Relaxed crystal structures

YGe3 (R-3m), relaxed in r2SCAN:
{"group": "R-3m", "cell": {"a": 4.014, "c": 38.28}, "sites": [["Y", "6c", 0, 0, 0.0615], ["Ge", "6c", 0, 0, 0.4404], ["Ge", "6c", 0, 0, 0.1973], ["Ge", "6c", 0, 0, 0.3211]]}

Y6Ge17 (P-62m), relaxed in r2SCAN:
{"group": "P-62m", "cell": {"a": 6.842, "c": 12.73}, "sites": [["Y", "6i", 0.6568, 0, 0.1605], ["Ge", "3f", 0.2535, 0, 0], ["Ge", "2c", "1/3", "2/3", 0], ["Ge", "6i", 0.3324, 0, 0.3195], ["Ge", "2e", 0, 0, 0.397], ["Ge", "4h", "1/3", "2/3", 0.3978]]}

Y15Ge32 (P321), relaxed in r2SCAN:
{"group": "P321", "cell": {"a": 6.87, "c": 25.253}, "sites": [["Y", "3e", 0.3318, 0, 0], ["Y", "6g", 0.331, 0.0013, 0.1659], ["Y", "6g", 0.0136, 0.3356, 0.3293], ["Ge", "6g", 0.0696, 0.6695, 0.0828], ["Ge", "2c", 0, 0, 0.0826], ["Ge", "2d", "1/3", "2/3", 0.9172], ["Ge", "6g", 0.4066, 0.3325, 0.2482], ["Ge", "2c", 0, 0, 0.2509], ["Ge", "2d", "1/3", "2/3", 0.2482], ["Ge", "6g", 0.6649, -0.002, 0.4092], ["Ge", "2c", 0, 0, 0.4483], ["Ge", "2d", "1/3", "2/3", 0.45], ["Ge", "2d", "1/3", "2/3", 0.5533]]}

Y6Ge17 (P63/mcm), relaxed in r2SCAN:
{"group": "P6_3/mcm", "cell": {"a": 6.869, "c": 24.923}, "sites": [["Y", "12k", 0.657, 0, 0.1665], ["Ge", "6g", 0.2659, 0, 0.25], ["Ge", "4c", "1/3", "2/3", 0.25], ["Ge", "4e", 0, 0, 0.0954], ["Ge", "8h", "1/3", "2/3", 0.0896], ["Ge", "12k", 0.3276, 0, 0.0498]]}

YGe3 (P63/mcm), relaxed in r2SCAN:
{"group": "P6_3/mcm", "cell": {"a": 6.851, "c": 27.114}, "sites": [["Y", "12k", 0.6523, 0, 0.1738], ["Ge", "6g", 0.2636, 0, 0.25], ["Ge", "4c", "1/3", "2/3", 0.25], ["Ge", "4e", 0, 0, 0.1121], ["Ge", "8h", "1/3", "2/3", 0.0988], ["Ge", "12k", 0.3211, 0, 0.0645], ["Ge", "2b", 0, 0, 0]]}

YGe3 (P-62m), relaxed in r2SCAN:
{"group": "P-62m", "cell": {"a": 6.837, "c": 13.85}, "sites": [["Y", "6i", 0.6517, 0, 0.1494], ["Ge", "3f", 0.2628, 0, 0], ["Ge", "2c", "1/3", "2/3", 0], ["Ge", "2e", 0, 0, 0.2688], ["Ge", "4h", "1/3", "2/3", 0.2976], ["Ge", "6i", 0.3166, 0, 0.3631], ["Ge", "1b", 0, 0, 0.5]]}

Y27Ge53 (C2), relaxed in r2SCAN:
{"group": "C2", "cell": {"a": 6.884, "b": 11.912, "c": 42.986, "beta": 96.14}, "sites": [["Y", "2a", 0, 0, 0], ["Y", "2a", 0, 0.3283, 0], ["Y", "2a", 0, 0.6769, 0], ["Y", "4c", 0.066, 0.0032, 0.098], ["Y", "4c", 0.0645, 0.3357, 0.0976], ["Y", "4c", 0.0599, 0.6659, 0.0976], ["Y", "4c", 0.1299, 0.0017, 0.1956], ["Y", "4c", 0.1298, 0.3344, 0.1957], ["Y", "4c", 0.1284, 0.6684, 0.1956], ["Y", "4c", 0.1976, 0.0019, 0.2936], ["Y", "4c", 0.1942, 0.3332, 0.2936], ["Y", "4c", 0.193, 0.6695, 0.2936], ["Y", "4c", 0.2756, 0.3358, 0.3906], ["Y", "4c", 0.7505, 0.5087, 0.3905], ["Y", "4c", 0.7533, 0.16, 0.3906], ["Ge", "4c", 0.6965, 0.3337, 0.0505], ["Ge", "4c", 0.6965, 0.6699, 0.0488], ["Ge", "4c", 0.4238, 0.0024, 0.0475], ["Ge", "4c", 0.8315, 0.1321, 0.0489], ["Ge", "4c", 0.8282, 0.872, 0.0489], ["Ge", "4c", 0.7637, 0.0018, 0.1467], ["Ge", "4c", 0.7623, 0.6686, 0.1469], ["Ge", "4c", 0.4971, 0.3331, 0.1465], ["Ge", "4c", 0.895, 0.4688, 0.1467], ["Ge", "4c", 0.8971, 0.2039, 0.1465], ["Ge", "4c", 0.8288, 0.335, 0.2445], ["Ge", "4c", 0.8287, 0.6681, 0.2442], ["Ge", "4c", 0.5631, 0.0032, 0.2446], ["Ge", "4c", 0.9648, 0.1339, 0.2445], ["Ge", "4c", 0.9596, 0.8676, 0.2446], ["Ge", "4c", 0.892, 0.0017, 0.3395], ["Ge", "4c", 0.8935, 0.6679, 0.3414], ["Ge", "4c", 0.6267, 0.3344, 0.3434], ["Ge", "4c", 0.0274, 0.468, 0.3434], ["Ge", "4c", 0.0294, 0.202, 0.3434], ["Ge", "4c", 0.9527, 0.3347, 0.4293], ["Ge", "4c", 0.9585, 0.0015, 0.4376], ["Ge", "4c", 0.9582, 0.668, 0.4375], ["Ge", "4c", 0.6512, 0.3346, 0.4594], ["Ge", "4c", 0.1339, 0.4956, 0.4594], ["Ge", "4c", 0.1341, 0.174, 0.4595], ["Ge", "2b", 0, 0.335, 0.5]]}

Y27Ge53 (C2), relaxed in LDA:
{"group": "C2", "cell": {"a": 6.755, "b": 11.697, "c": 42.021, "beta": 96.14}, "sites": [["Y", "2a", 0, 0, 0], ["Y", "2a", 0, 0.3255, 0], ["Y", "2a", 0, 0.6791, 0], ["Y", "4c", 0.0665, 0.0041, 0.0981], ["Y", "4c", 0.0668, 0.3348, 0.0978], ["Y", "4c", 0.0593, 0.6656, 0.0979], ["Y", "4c", 0.1315, 0.0027, 0.1959], ["Y", "4c", 0.1308, 0.3338, 0.1959], ["Y", "4c", 0.1273, 0.6682, 0.1959], ["Y", "4c", 0.1993, 0.0024, 0.294], ["Y", "4c", 0.1945, 0.3323, 0.294], ["Y", "4c", 0.192, 0.6699, 0.294], ["Y", "4c", 0.2783, 0.3357, 0.3913], ["Y", "4c", 0.7496, 0.5103, 0.3913], ["Y", "4c", 0.7519, 0.1586, 0.3913], ["Ge", "4c", 0.6995, 0.3345, 0.0506], ["Ge", "4c", 0.698, 0.668, 0.0489], ["Ge", "4c", 0.4347, 0.002, 0.0474], ["Ge", "4c", 0.8286, 0.1308, 0.0489], ["Ge", "4c", 0.8285, 0.8716, 0.049], ["Ge", "4c", 0.7653, 0.0017, 0.1469], ["Ge", "4c", 0.763, 0.6691, 0.1471], ["Ge", "4c", 0.5047, 0.3337, 0.1468], ["Ge", "4c", 0.8948, 0.4673, 0.1468], ["Ge", "4c", 0.8942, 0.2058, 0.1468], ["Ge", "4c", 0.8292, 0.3349, 0.2449], ["Ge", "4c", 0.829, 0.6682, 0.2446], ["Ge", "4c", 0.5686, 0.0025, 0.245], ["Ge", "4c", 0.9614, 0.1317, 0.2449], ["Ge", "4c", 0.9583, 0.8705, 0.2449], ["Ge", "4c", 0.8925, 0.0016, 0.3401], ["Ge", "4c", 0.8938, 0.6681, 0.3419], ["Ge", "4c", 0.6335, 0.3347, 0.344], ["Ge", "4c", 0.0255, 0.4655, 0.344], ["Ge", "4c", 0.0262, 0.2044, 0.344], ["Ge", "4c", 0.9519, 0.3349, 0.4293], ["Ge", "4c", 0.9581, 0.0015, 0.438], ["Ge", "4c", 0.958, 0.6682, 0.438], ["Ge", "4c", 0.6505, 0.3348, 0.4607], ["Ge", "4c", 0.1342, 0.4961, 0.4605], ["Ge", "4c", 0.1344, 0.1736, 0.4605], ["Ge", "2b", 0, 0.3348, 0.5]]}
